Relaxed crystal structures

Ca4TeSe3 (R-3m), relaxed in r2SCAN+rVV10:
{"group": "R-3m", "cell": {"a": 4.251, "c": 41.768}, "sites": [["Te", "3a", 0, 0, 0], ["Se", "3b", 0, 0, 0.5], ["Se", "6c", 0, 0, 0.2473], ["Ca", "6c", 0, 0, 0.3792], ["Ca", "6c", 0, 0, 0.1264]]}

Ca5TeS4 (R-3m), relaxed in r2SCAN+rVV10:
{"group": "R-3m", "cell": {"a": 4.1, "c": 50.469}, "sites": [["Te", "3a", 0, 0, 0], ["Ca", "3b", 0, 0, 0.5], ["Ca", "6c", 0, 0, 0.2943], ["Ca", "6c", 0, 0, 0.1028], ["S", "6c", 0, 0, 0.4041], ["S", "6c", 0, 0, 0.1986]]}

Ca4P2Te (I-42d), relaxed in r2SCAN+rVV10:
{"group": "I-42d", "cell": {"a": 8.959, "c": 8.884}, "sites": [["Te", "4a", 0, 0, 0], ["P", "8d", 0.372, 0.25, 0.125], ["Ca", "16e", 0.0727, 0.3277, 0.9302]]}

Ca4P2Te (I-42d), relaxed in r2SCAN:
{"group": "I-42d", "cell": {"a": 8.998, "c": 8.925}, "sites": [["Te", "4a", 0, 0, 0], ["P", "8d", 0.3733, 0.25, 0.125], ["Ca", "16e", 0.072, 0.3273, 0.9293]]}

Ca2TeBr2 (P-3m1), relaxed in r2SCAN+rVV10:
{"group": "P-3m1", "cell": {"a": 4.376, "c": 9.704}, "sites": [["Te", "1a", 0, 0, 0], ["Ca", "2d", "1/3", "2/3", 0.1945], ["Br", "2d", "1/3", "2/3", 0.6552]]}

Ca2C2Te (R-3m), relaxed in r2SCAN:
{"group": "R-3m", "cell": {"a": 4.162, "c": 22.961}, "sites": [["Te", "3a", 0, 0, 0], ["Ca", "6c", 0, 0, 0.2479], ["C", "6c", 0, 0, 0.4727]]}

Ca3C3Te (P-6m2), relaxed in r2SCAN+rVV10:
{"group": "P-6m2", "cell": {"a": 4.141, "c": 9.529}, "sites": [["Ca", "1a", 0, 0, 0], ["Ca", "2h", "1/3", "2/3", 0.2928], ["C", "1e", "2/3", "1/3", 0], ["C", "2i", "2/3", "1/3", 0.1397], ["Te", "1b", 0, 0, 0.5]]}

Ca3C3Te (Cmcm), relaxed in r2SCAN+rVV10:
{"group": "Cmcm", "cell": {"a": 3.93, "b": 14.383, "c": 11.161}, "sites": [["Te", "4b", 0, 0.5, 0], ["Ca", "8f", 0, 0.1619, 0.0597], ["Ca", "4c", 0, 0.3668, 0.25], ["C", "8f", 0, 0.7648, 0.1322], ["C", "4c", 0, 0.7558, 0.25]]}

Ca2C2Te (C2/m), relaxed in r2SCAN:
{"group": "C2/m", "cell": {"a": 7.924, "b": 4.163, "c": 7.361, "beta": 112.4}, "sites": [["Te", "2d", 0, 0.5, 0.5], ["Ca", "4i", 0.7271, 0, 0.2218], ["C", "4i", 0.9353, 0, 0.0292]]}

Sr3C4Te (Immm), relaxed in r2SCAN:
{"group": "Immm", "cell": {"a": 4.297, "b": 13.035, "c": 6.752}, "sites": [["Te", "2a", 0, 0, 0], ["Sr", "2c", 0.5, 0.5, 0], ["Sr", "4h", 0, 0.3139, 0.5], ["C", "8l", 0, 0.3384, 0.0929]]}

Sr3C4Te (C2/m), relaxed in r2SCAN+rVV10:
{"group": "C2/m", "cell": {"a": 8.297, "b": 4.261, "c": 10.541, "beta": 93.07}, "sites": [["Te", "2a", 0, 0, 0], ["Sr", "2c", 0, 0, 0.5], ["Sr", "4i", 0.6905, 0, 0.1896], ["C", "4i", 0.276, 0, 0.3642], ["C", "4i", 0.4155, 0, 0.324]]}
